Relaxed structures from a DFT study of B on C's site at the coherent twin boundary on (111) in C (Fd-3m)

They can include metastable forms and reference structures, such as a clean host or a free molecule. Learned potentials proposed many of the starting structures, and made any amorphous part.

A guest at one site (BC431, charge -1), relaxed in r2SCAN:
432
Lattice="7.5515 -4.3599 0 0 8.7197 0 0 0 37.0507" pbc="T T T"
C 3.775 -2.18 1.511
C 6.292 -2.18 1.511
C 0 0 1.51
C 2.517 0 1.512
C 5.034 0 1.51
C 1.258 2.18 1.512
C 3.775 2.18 1.512
C 6.293 2.18 1.511
C 0 4.36 1.511
C 2.517 4.359 1.51
C 5.034 4.36 1.511
C 1.258 6.539 1.511
C 5.034 -2.907 2.025
C 1.258 -0.727 2.025
C 3.775 -0.727 2.025
C 6.291 -0.726 2.024
C 0 1.453 2.025
C 2.517 1.453 2.026
C 5.034 1.453 2.025
C 1.258 3.633 2.025
C 3.775 3.633 2.025
C 6.294 3.634 2.024
C 0 5.813 2.025
C 2.517 5.812 2.024
C 5.034 -2.907 3.567
C 1.259 -0.727 3.566
C 3.775 -0.727 3.566
C 6.291 -0.726 3.564
C 0 1.454 3.566
C 2.517 1.453 3.569
C 5.034 1.454 3.566
C 1.258 3.633 3.566
C 3.776 3.633 3.566
C 6.294 3.634 3.564
C 0 5.813 3.567
C 2.517 5.811 3.564
C 6.293 -3.633 4.08
C 5.033 -1.453 4.08
C 7.548 -1.451 4.077
C 1.258 0.727 4.083
C 3.776 0.727 4.083
C 6.292 0.727 4.08
C 2.517 2.907 4.083
C 5.038 2.909 4.077
C 1.258 5.085 4.08
C 3.776 5.085 4.08
C 0.001 7.267 4.08
C 2.517 7.262 4.077
C 6.293 -3.632 5.622
C 5.033 -1.453 5.622
C 7.548 -1.452 5.614
C 1.259 0.727 5.625
C 3.775 0.727 5.625
C 6.292 0.727 5.622
C 2.517 2.905 5.625
C 5.037 2.908 5.614
C 1.258 5.085 5.622
C 3.776 5.085 5.622
C 0.001 7.266 5.622
C 2.517 7.263 5.614
C 6.291 -2.179 6.135
C 0.001 0.001 6.137
C 2.517 -0.012 6.136
C 5.033 0.001 6.137
C 7.549 0.001 6.135
C 1.248 2.186 6.136
C 3.786 2.186 6.136
C 6.294 2.181 6.135
C 2.517 4.358 6.137
C 5.036 4.361 6.135
C 1.259 6.538 6.135
C 3.775 6.538 6.135
C 6.285 -2.18 7.678
C 0.003 0.002 7.678
C 2.517 -0.035 7.665
C 5.031 0.002 7.678
C 7.547 0.006 7.678
C 1.228 2.197 7.665
C 3.806 2.197 7.665
C 6.3 2.18 7.678
C 2.517 4.356 7.678
C 5.038 4.366 7.678
C 1.255 6.533 7.678
C 3.779 6.533 7.678
C 5.034 -2.907 8.19
C 7.544 -2.897 8.187
C 3.771 -0.737 8.187
C 6.289 -0.725 8.191
B 2.517 1.453 8.195
C 5.041 1.463 8.187
C 1.247 3.634 8.187
C 3.787 3.634 8.187
C 6.296 3.635 8.191
C 0 5.813 8.19
C 2.517 5.809 8.191
C 1.263 7.982 8.187
C 5.034 -2.907 9.759
C 1.262 -0.726 9.758
C 3.772 -0.726 9.758
C 6.291 -0.726 9.759
C 0.002 1.456 9.758
C 2.517 1.453 9.798
C 5.032 1.456 9.758
C 1.257 3.63 9.758
C 3.777 3.63 9.758
C 6.294 3.634 9.759
C 0 5.813 9.759
C 2.517 5.812 9.759
C 3.775 -2.179 10.276
C 6.294 -2.18 10.276
C 0.001 0.001 10.273
C 2.517 0.004 10.289
C 5.032 0.001 10.273
C 1.262 2.178 10.289
C 3.772 2.178 10.289
C 6.292 2.18 10.276
C 0 4.359 10.276
C 2.517 4.358 10.273
C 5.034 4.359 10.276
C 1.259 6.541 10.276
C 6.292 -2.179 11.818
C 0 0 11.816
C 2.517 -0.007 11.824
C 5.033 0 11.816
C 7.55 0 11.818
C 1.253 2.183 11.824
C 3.781 2.183 11.824
C 6.293 2.181 11.818
C 2.517 4.359 11.816
C 5.035 4.36 11.818
C 1.259 6.539 11.818
C 3.775 6.539 11.818
C 6.293 -3.633 12.331
C 5.034 -1.453 12.331
C 7.549 -1.452 12.336
C 1.258 0.726 12.334
C 3.776 0.726 12.334
C 6.292 0.727 12.331
C 2.517 2.907 12.334
C 5.036 2.908 12.336
C 1.258 5.086 12.331
C 3.776 5.086 12.331
C 0 7.267 12.331
C 2.517 7.264 12.336
C 6.293 -3.633 13.873
C 5.034 -1.453 13.873
C 7.549 -1.452 13.875
C 1.258 0.726 13.874
C 3.776 0.726 13.874
C 6.292 0.727 13.873
C 2.517 2.907 13.874
C 5.036 2.908 13.875
C 1.258 5.086 13.873
C 3.776 5.086 13.873
C 0 7.267 13.873
C 2.517 7.264 13.875
C 5.034 -2.907 14.387
C 1.258 -0.727 14.388
C 3.775 -0.727 14.388
C 6.292 -0.726 14.388
C -0.001 1.453 14.388
C 2.517 1.453 14.387
C 5.034 1.453 14.388
C 1.258 3.633 14.388
C 3.776 3.633 14.388
C 6.293 3.634 14.388
C 0 5.813 14.387
C 2.517 5.812 14.388
C 5.034 -2.907 15.929
C 1.258 -0.727 15.929
C 3.776 -0.727 15.929
C 6.292 -0.726 15.929
C -0.001 1.453 15.929
C 2.517 1.453 15.929
C 5.034 1.453 15.929
C 1.258 3.633 15.929
C 3.776 3.633 15.929
C 6.293 3.634 15.929
C 0 5.813 15.929
C 2.517 5.812 15.929
C 3.775 -2.18 16.443
C 6.292 -2.18 16.443
C 0 0 16.443
C 2.517 0 16.443
C 5.034 0 16.443
C 1.258 2.18 16.443
C 3.776 2.18 16.443
C 6.293 2.18 16.443
C 0 4.36 16.443
C 2.517 4.36 16.443
C 5.034 4.36 16.443
C 1.258 6.539 16.443
C 3.775 -2.18 17.984
C 6.293 -2.18 17.984
C 0 0 17.984
C 2.517 0 17.984
C 5.034 0 17.984
C 1.258 2.18 17.984
C 3.775 2.18 17.984
C 6.293 2.18 17.984
C 0 4.36 17.984
C 2.517 4.36 17.984
C 5.034 4.36 17.984
C 1.258 6.54 17.984
C 6.293 -3.633 18.498
C 2.517 -1.453 18.498
C 5.034 -1.453 18.498
C 1.258 0.727 18.498
C 3.775 0.727 18.498
C 6.293 0.727 18.498
C 0 2.907 18.498
C 2.517 2.906 18.498
C 5.034 2.907 18.498
C 1.258 5.086 18.498
C 3.775 5.086 18.498
C 0 7.266 18.498
C 6.293 -3.633 20.039
C 2.517 -1.453 20.039
C 5.034 -1.453 20.039
C 1.258 0.727 20.039
C 3.775 0.727 20.039
C 6.293 0.727 20.039
C 0 2.907 20.039
C 2.517 2.906 20.039
C 5.034 2.907 20.039
C 1.258 5.086 20.039
C 3.775 5.086 20.039
C 0 7.266 20.039
C 5.034 -2.907 20.553
C 1.258 -0.727 20.553
C 3.775 -0.727 20.553
C 6.293 -0.727 20.553
C 0 1.453 20.553
C 2.517 1.453 20.553
C 5.034 1.453 20.553
C 1.258 3.633 20.553
C 3.775 3.633 20.553
C 6.293 3.633 20.553
C 0 5.813 20.553
C 2.517 5.813 20.553
C 5.034 -2.907 22.094
C 1.258 -0.727 22.094
C 3.775 -0.727 22.094
C 6.293 -0.727 22.094
C 0 1.453 22.094
C 2.517 1.453 22.094
C 5.034 1.453 22.094
C 1.258 3.633 22.094
C 3.775 3.633 22.094
C 6.293 3.633 22.094
C 0 5.813 22.094
C 2.517 5.813 22.094
C 3.775 -2.18 22.608
C 6.293 -2.18 22.608
C 0 0 22.608
C 2.517 0 22.608
C 5.034 0 22.608
C 1.258 2.18 22.608
C 3.775 2.18 22.608
C 6.293 2.18 22.608
C 0 4.36 22.608
C 2.517 4.36 22.608
C 5.034 4.36 22.608
C 1.258 6.54 22.608
C 3.775 -2.18 24.149
C 6.293 -2.18 24.149
C 0 0 24.149
C 2.517 0 24.149
C 5.034 0 24.149
C 1.258 2.18 24.149
C 3.775 2.18 24.149
C 6.293 2.18 24.149
C 0 4.36 24.149
C 2.517 4.36 24.149
C 5.034 4.36 24.149
C 1.258 6.54 24.149
C 6.293 -3.633 24.663
C 2.517 -1.453 24.663
C 5.034 -1.453 24.663
C 1.258 0.727 24.663
C 3.775 0.727 24.663
C 6.293 0.727 24.663
C 0 2.907 24.663
C 2.517 2.907 24.663
C 5.034 2.907 24.663
C 1.258 5.086 24.663
C 3.775 5.086 24.663
C 0 7.266 24.663
C 6.293 -3.633 26.202
C 2.517 -1.453 26.202
C 5.034 -1.453 26.202
C 1.258 0.727 26.202
C 3.775 0.727 26.202
C 6.293 0.727 26.202
C 0 2.907 26.202
C 2.517 2.907 26.202
C 5.034 2.907 26.202
C 1.258 5.086 26.202
C 3.775 5.086 26.202
C 0 7.266 26.202
C 5.034 -2.907 26.72
C 1.258 -0.727 26.72
C 3.775 -0.727 26.72
C 6.293 -0.727 26.72
C 0 1.453 26.72
C 2.517 1.453 26.72
C 5.034 1.453 26.72
C 1.258 3.633 26.72
C 3.775 3.633 26.72
C 6.293 3.633 26.72
C 0 5.813 26.72
C 2.517 5.813 26.72
C 5.034 -2.907 28.285
C 1.258 -0.727 28.285
C 3.775 -0.727 28.285
C 6.293 -0.727 28.285
C 0 1.453 28.285
C 2.517 1.453 28.285
C 5.034 1.453 28.285
C 1.258 3.633 28.285
C 3.775 3.633 28.285
C 6.293 3.633 28.285
C 0 5.813 28.285
C 2.517 5.813 28.285
C 6.293 -3.633 28.802
C 2.517 -1.453 28.802
C 5.034 -1.453 28.802
C 1.258 0.727 28.802
C 3.775 0.727 28.802
C 6.293 0.727 28.802
C 0 2.906 28.802
C 2.517 2.906 28.802
C 5.034 2.906 28.802
C 1.258 5.086 28.802
C 3.775 5.086 28.802
C 0 7.266 28.802
C 6.293 -3.633 30.342
C 2.517 -1.453 30.342
C 5.034 -1.453 30.342
C 1.258 0.727 30.342
C 3.775 0.727 30.342
C 6.293 0.727 30.342
C 0 2.906 30.342
C 2.517 2.906 30.342
C 5.034 2.906 30.342
C 1.258 5.086 30.342
C 3.775 5.086 30.342
C 0 7.266 30.342
C 3.775 -2.18 30.856
C 6.293 -2.18 30.856
C 0 0 30.856
C 2.517 0 30.856
C 5.034 0 30.856
C 1.258 2.18 30.856
C 3.775 2.18 30.856
C 6.293 2.18 30.856
C 0 4.36 30.856
C 2.517 4.36 30.856
C 5.034 4.36 30.856
C 1.258 6.54 30.856
C 3.775 -2.18 32.397
C 6.293 -2.18 32.397
C 0 0 32.397
C 2.517 0 32.397
C 5.034 0 32.397
C 1.258 2.18 32.397
C 3.775 2.18 32.397
C 6.293 2.18 32.397
C 0 4.36 32.397
C 2.517 4.36 32.397
C 5.034 4.36 32.397
C 1.258 6.54 32.397
C 5.034 -2.907 32.911
C 1.258 -0.727 32.911
C 3.775 -0.727 32.911
C 6.293 -0.727 32.911
C 0 1.453 32.911
C 2.517 1.453 32.911
C 5.034 1.453 32.911
C 1.258 3.633 32.911
C 3.775 3.633 32.911
C 6.293 3.633 32.911
C 0 5.813 32.911
C 2.517 5.813 32.911
C 5.034 -2.907 34.452
C 1.258 -0.727 34.452
C 3.775 -0.727 34.452
C 6.293 -0.727 34.452
C 0 1.453 34.452
C 2.517 1.453 34.452
C 5.034 1.453 34.452
C 1.258 3.633 34.452
C 3.775 3.633 34.452
C 6.293 3.633 34.452
C 0 5.813 34.452
C 2.517 5.813 34.452
C 6.293 -3.633 34.966
C 2.517 -1.453 34.966
C 5.034 -1.453 34.966
C 1.258 0.727 34.966
C 3.775 0.727 34.966
C 6.293 0.727 34.966
C 0 2.906 34.966
C 2.517 2.906 34.966
C 5.034 2.906 34.966
C 1.258 5.086 34.966
C 3.775 5.086 34.966
C 0 7.266 34.966
C 6.293 -3.633 36.507
C 2.517 -1.453 36.507
C 5.034 -1.453 36.507
C 1.258 0.727 36.507
C 3.775 0.727 36.507
C 6.293 0.727 36.507
C 0 2.906 36.507
C 2.517 2.906 36.507
C 5.034 2.906 36.507
C 1.258 5.086 36.507
C 3.775 5.086 36.507
C 0 7.266 36.507
C 3.775 -2.18 37.021
C 6.293 -2.18 37.021
C 0 0 37.02
C 2.517 0 37.021
C 5.034 0 37.02
C 1.258 2.18 37.021
C 3.775 2.18 37.021
C 6.293 2.18 37.021
C 0 4.36 37.021
C 2.517 4.359 37.02
C 5.034 4.36 37.021
C 1.258 6.54 37.021

A guest at one site (BC431, charge -1), relaxed in r2SCAN:
432
Lattice="7.5515 -4.3599 0 0 8.7197 0 0 0 37.0507" pbc="T T T"
C 3.775 -2.179 1.51
C 6.293 -2.18 1.511
C 0 0 1.512
C 2.518 0 1.511
C 5.034 0 1.512
C 1.259 2.18 1.511
C 3.777 2.18 1.51
C 6.293 2.18 1.511
C 0 4.359 1.51
C 2.517 4.36 1.512
C 5.034 4.36 1.511
C 1.259 6.539 1.511
C 5.033 -2.905 2.023
C 1.259 -0.727 2.025
C 3.776 -0.726 2.025
C 6.293 -0.727 2.025
C 0 1.454 2.025
C 2.519 1.454 2.023
C 5.035 1.453 2.025
C 1.259 3.633 2.025
C 3.776 3.633 2.025
C 6.292 3.633 2.025
C 0 5.811 2.023
C 2.517 5.813 2.025
C 5.033 -2.906 3.563
C 1.259 -0.727 3.566
C 3.776 -0.727 3.568
C 6.293 -0.727 3.568
C 0 1.454 3.566
C 2.519 1.454 3.563
C 5.035 1.453 3.568
C 1.259 3.633 3.568
C 3.776 3.633 3.568
C 6.292 3.633 3.566
C 0 5.811 3.563
C 2.517 5.813 3.568
C 6.287 -3.63 4.076
C 2.517 -1.453 4.082
C 5.034 -1.453 4.081
C 1.265 0.73 4.076
C 3.776 0.727 4.081
C 6.293 0.726 4.081
C 0 2.907 4.082
C 2.518 2.907 4.081
C 5.034 2.907 4.082
C 1.258 5.086 4.081
C 3.776 5.087 4.081
C 0 7.26 4.076
C 6.296 -3.635 5.613
C 2.517 -1.453 5.625
C 5.036 -1.454 5.624
C 1.255 0.725 5.613
C 3.774 0.726 5.624
C 6.293 0.729 5.624
C 0 2.906 5.625
C 2.515 2.906 5.624
C 5.035 2.907 5.625
C 1.259 5.089 5.624
C 3.778 5.085 5.624
C 0 7.27 5.613
C 3.777 -2.181 6.138
C 6.295 -2.181 6.138
C 0 0 6.098
C 2.515 -0.001 6.138
C 5.034 0 6.136
C 1.257 2.178 6.138
C 3.774 2.179 6.138
C 6.293 2.182 6.138
C 0 4.362 6.138
C 2.517 4.36 6.136
C 5.036 4.359 6.138
C 1.258 6.542 6.138
C 3.779 -2.182 7.68
C 6.297 -2.17 7.684
B 0 0 7.679
C 2.524 -0.009 7.684
C 5.034 0 7.679
C 1.255 2.19 7.684
C 3.772 2.178 7.68
C 6.282 2.178 7.684
C 0 4.364 7.68
C 2.517 4.36 7.679
C 5.028 4.351 7.684
C 1.27 6.538 7.684
C 5.038 -2.908 8.194
C 1.291 -0.745 8.208
C 3.784 -0.726 8.192
C 6.288 -0.719 8.192
C 5.031 1.446 8.192
C 0 1.491 8.208
C 2.514 1.451 8.194
C 1.263 3.64 8.192
C 3.767 3.634 8.192
C 6.261 3.615 8.208
C 0 5.817 8.194
C 2.521 5.806 8.192
C 5.037 -2.908 9.761
C 1.267 -0.731 9.762
C 3.778 -0.727 9.76
C 6.292 -0.725 9.76
C 0 1.463 9.762
C 2.515 1.452 9.761
C 5.033 1.452 9.76
C 1.26 3.635 9.76
C 3.774 3.633 9.76
C 6.285 3.628 9.762
C 0 5.816 9.761
C 2.519 5.811 9.76
C 3.777 -2.181 10.277
C 6.294 -2.178 10.281
C 0 0 10.275
C 2.518 -0.002 10.281
C 5.034 0 10.278
C 1.258 2.182 10.281
C 3.774 2.179 10.277
C 6.291 2.18 10.281
C 0 4.362 10.277
C 2.517 4.36 10.278
C 5.033 4.358 10.281
C 1.261 6.54 10.281
C 3.776 -2.18 11.818
C 6.292 -2.179 11.819
C 0 0 11.815
C 2.519 0.001 11.819
C 5.034 0 11.819
C 1.26 2.181 11.819
C 3.776 2.18 11.818
C 6.293 2.178 11.819
C 0 4.36 11.818
C 2.517 4.36 11.819
C 5.033 4.36 11.819
C 1.259 6.538 11.819
C 6.293 -3.633 12.332
C 2.518 -1.453 12.332
C 5.034 -1.453 12.333
C 1.259 0.727 12.332
C 3.776 0.727 12.333
C 6.293 0.726 12.333
C 0 2.907 12.333
C 2.518 2.907 12.333
C 5.034 2.906 12.333
C 1.259 5.086 12.333
C 3.776 5.087 12.333
C 0 7.266 12.332
C 6.293 -3.633 13.873
C 2.517 -1.453 13.874
C 5.034 -1.453 13.874
C 1.259 0.727 13.873
C 3.776 0.727 13.874
C 6.293 0.726 13.874
C 0 2.907 13.874
C 2.518 2.907 13.874
C 5.034 2.907 13.874
C 1.259 5.086 13.874
C 3.775 5.087 13.874
C 0 7.266 13.873
C 5.034 -2.906 14.388
C 1.259 -0.727 14.387
C 3.776 -0.726 14.388
C 6.293 -0.727 14.388
C 0 1.453 14.387
C 2.517 1.453 14.388
C 5.035 1.453 14.388
C 1.259 3.633 14.388
C 3.776 3.633 14.388
C 6.293 3.633 14.387
C 0 5.813 14.388
C 2.517 5.813 14.388
C 5.034 -2.907 15.929
C 1.259 -0.727 15.928
C 3.776 -0.727 15.929
C 6.293 -0.727 15.929
C 0 1.453 15.928
C 2.517 1.453 15.929
C 5.035 1.453 15.929
C 1.259 3.633 15.929
C 3.776 3.633 15.929
C 6.293 3.633 15.928
C 0 5.813 15.929
C 2.517 5.813 15.929
C 3.776 -2.18 16.443
C 6.293 -2.18 16.443
C 0 0 16.442
C 2.517 0 16.443
C 5.034 0 16.443
C 1.259 2.18 16.443
C 3.776 2.18 16.443
C 6.293 2.18 16.443
C 0 4.36 16.443
C 2.517 4.36 16.443
C 5.035 4.36 16.443
C 1.259 6.54 16.443
C 3.776 -2.18 17.984
C 6.293 -2.18 17.984
C 0 0 17.984
C 2.517 0 17.984
C 5.034 0 17.984
C 1.259 2.18 17.984
C 3.776 2.18 17.984
C 6.293 2.18 17.984
C 0 4.36 17.984
C 2.517 4.36 17.984
C 5.035 4.36 17.984
C 1.259 6.54 17.984
C 6.293 -3.633 18.498
C 2.517 -1.453 18.498
C 5.034 -1.453 18.498
C 1.259 0.727 18.498
C 3.776 0.727 18.498
C 6.293 0.727 18.498
C 0 2.907 18.498
C 2.517 2.907 18.498
C 5.035 2.907 18.498
C 1.259 5.087 18.498
C 3.776 5.087 18.498
C 0 7.266 18.498
C 6.293 -3.633 20.039
C 2.517 -1.453 20.039
C 5.035 -1.453 20.039
C 1.259 0.727 20.039
C 3.776 0.727 20.039
C 6.293 0.727 20.039
C 0 2.907 20.039
C 2.517 2.907 20.039
C 5.035 2.907 20.039
C 1.259 5.087 20.039
C 3.776 5.087 20.039
C 0 7.266 20.039
C 5.035 -2.907 20.553
C 1.259 -0.727 20.553
C 3.776 -0.727 20.553
C 6.293 -0.727 20.553
C 0 1.453 20.553
C 2.517 1.453 20.553
C 5.034 1.453 20.553
C 1.259 3.633 20.553
C 3.776 3.633 20.553
C 6.293 3.633 20.553
C 0 5.813 20.553
C 2.517 5.813 20.553
C 5.035 -2.907 22.094
C 1.259 -0.727 22.094
C 3.776 -0.727 22.094
C 6.293 -0.727 22.094
C 0 1.453 22.094
C 2.517 1.453 22.094
C 5.034 1.453 22.094
C 1.259 3.633 22.094
C 3.776 3.633 22.094
C 6.293 3.633 22.094
C 0 5.813 22.094
C 2.517 5.813 22.094
C 3.776 -2.18 22.608
C 6.293 -2.18 22.608
C 0 0 22.608
C 2.517 0 22.608
C 5.034 0 22.608
C 1.259 2.18 22.608
C 3.776 2.18 22.608
C 6.293 2.18 22.608
C 0 4.36 22.608
C 2.517 4.36 22.608
C 5.034 4.36 22.608
C 1.259 6.54 22.608
C 3.776 -2.18 24.148
C 6.293 -2.18 24.148
C 0 0 24.148
C 2.517 0 24.148
C 5.034 0 24.148
C 1.259 2.18 24.148
C 3.776 2.18 24.148
C 6.293 2.18 24.148
C 0 4.36 24.148
C 2.517 4.36 24.148
C 5.034 4.36 24.148
C 1.259 6.54 24.148
C 6.293 -3.633 24.662
C 2.517 -1.453 24.662
C 5.034 -1.453 24.662
C 1.259 0.727 24.662
C 3.776 0.727 24.662
C 6.293 0.727 24.662
C 0 2.907 24.662
C 2.517 2.907 24.662
C 5.034 2.907 24.662
C 1.259 5.087 24.662
C 3.776 5.087 24.662
C 0 7.266 24.662
C 6.293 -3.633 26.202
C 2.517 -1.453 26.202
C 5.034 -1.453 26.202
C 1.259 0.727 26.202
C 3.776 0.727 26.202
C 6.293 0.727 26.202
C 0 2.907 26.202
C 2.517 2.907 26.202
C 5.034 2.907 26.202
C 1.259 5.087 26.202
C 3.776 5.087 26.202
C 0 7.266 26.202
C 5.034 -2.907 26.719
C 1.259 -0.727 26.719
C 3.776 -0.727 26.719
C 6.293 -0.727 26.719
C 0 1.453 26.719
C 2.517 1.453 26.719
C 5.034 1.453 26.719
C 1.259 3.633 26.719
C 3.776 3.633 26.719
C 6.293 3.633 26.719
C 0 5.813 26.719
C 2.517 5.813 26.719
C 5.034 -2.907 28.284
C 1.259 -0.727 28.284
C 3.776 -0.727 28.284
C 6.293 -0.727 28.284
C 0 1.453 28.284
C 2.517 1.453 28.284
C 5.034 1.453 28.284
C 1.259 3.633 28.284
C 3.776 3.633 28.284
C 6.293 3.633 28.284
C 0 5.813 28.284
C 2.517 5.813 28.284
C 6.293 -3.633 28.802
C 2.517 -1.453 28.802
C 5.034 -1.453 28.802
C 1.259 0.727 28.802
C 3.776 0.727 28.802
C 6.293 0.727 28.802
C 0 2.907 28.802
C 2.517 2.907 28.802
C 5.034 2.907 28.802
C 1.259 5.087 28.802
C 3.776 5.087 28.802
C 0 7.266 28.802
C 6.293 -3.633 30.342
C 2.517 -1.453 30.342
C 5.034 -1.453 30.342
C 1.259 0.727 30.342
C 3.776 0.727 30.342
C 6.293 0.727 30.342
C 0 2.907 30.342
C 2.517 2.907 30.342
C 5.034 2.907 30.342
C 1.259 5.087 30.342
C 3.776 5.087 30.342
C 0 7.266 30.342
C 3.776 -2.18 30.856
C 6.293 -2.18 30.856
C 0 0 30.856
C 2.517 0 30.856
C 5.034 0 30.856
C 1.259 2.18 30.856
C 3.776 2.18 30.856
C 6.293 2.18 30.856
C 0 4.36 30.856
C 2.517 4.36 30.856
C 5.034 4.36 30.856
C 1.259 6.54 30.856
C 3.776 -2.18 32.396
C 6.293 -2.18 32.396
C 0 0 32.396
C 2.517 0 32.396
C 5.034 0 32.396
C 1.259 2.18 32.396
C 3.776 2.18 32.396
C 6.293 2.18 32.396
C 0 4.36 32.396
C 2.517 4.36 32.396
C 5.034 4.36 32.396
C 1.259 6.54 32.396
C 5.034 -2.907 32.911
C 1.259 -0.727 32.91
C 3.776 -0.727 32.91
C 6.293 -0.727 32.91
C 0 1.453 32.91
C 2.517 1.453 32.911
C 5.035 1.453 32.91
C 1.259 3.633 32.91
C 3.776 3.633 32.91
C 6.293 3.633 32.91
C 0 5.813 32.911
C 2.517 5.813 32.91
C 5.034 -2.907 34.452
C 1.259 -0.727 34.451
C 3.776 -0.727 34.451
C 6.293 -0.727 34.451
C 0 1.453 34.451
C 2.517 1.453 34.452
C 5.035 1.453 34.451
C 1.259 3.633 34.451
C 3.776 3.633 34.451
C 6.293 3.633 34.451
C 0 5.813 34.452
C 2.517 5.813 34.451
C 6.293 -3.633 34.966
C 2.517 -1.453 34.965
C 5.034 -1.453 34.965
C 1.259 0.727 34.966
C 3.776 0.727 34.965
C 6.293 0.727 34.965
C 0 2.906 34.965
C 2.517 2.907 34.965
C 5.035 2.907 34.965
C 1.259 5.086 34.965
C 3.776 5.087 34.965
C 0 7.266 34.966
C 6.293 -3.633 36.507
C 2.517 -1.453 36.506
C 5.034 -1.453 36.506
C 1.259 0.727 36.507
C 3.776 0.727 36.506
C 6.293 0.726 36.506
C 0 2.906 36.506
C 2.517 2.907 36.506
C 5.035 2.907 36.506
C 1.259 5.086 36.506
C 3.776 5.087 36.506
C 0 7.266 36.507
C 3.775 -2.18 37.02
C 6.293 -2.18 37.02
C 0 0 37.021
C 2.517 0 37.02
C 5.034 0 37.021
C 1.259 2.18 37.02
C 3.776 2.18 37.02
C 6.293 2.18 37.02
C 0 4.359 37.02
C 2.517 4.36 37.021
C 5.034 4.36 37.02
C 1.259 6.54 37.02
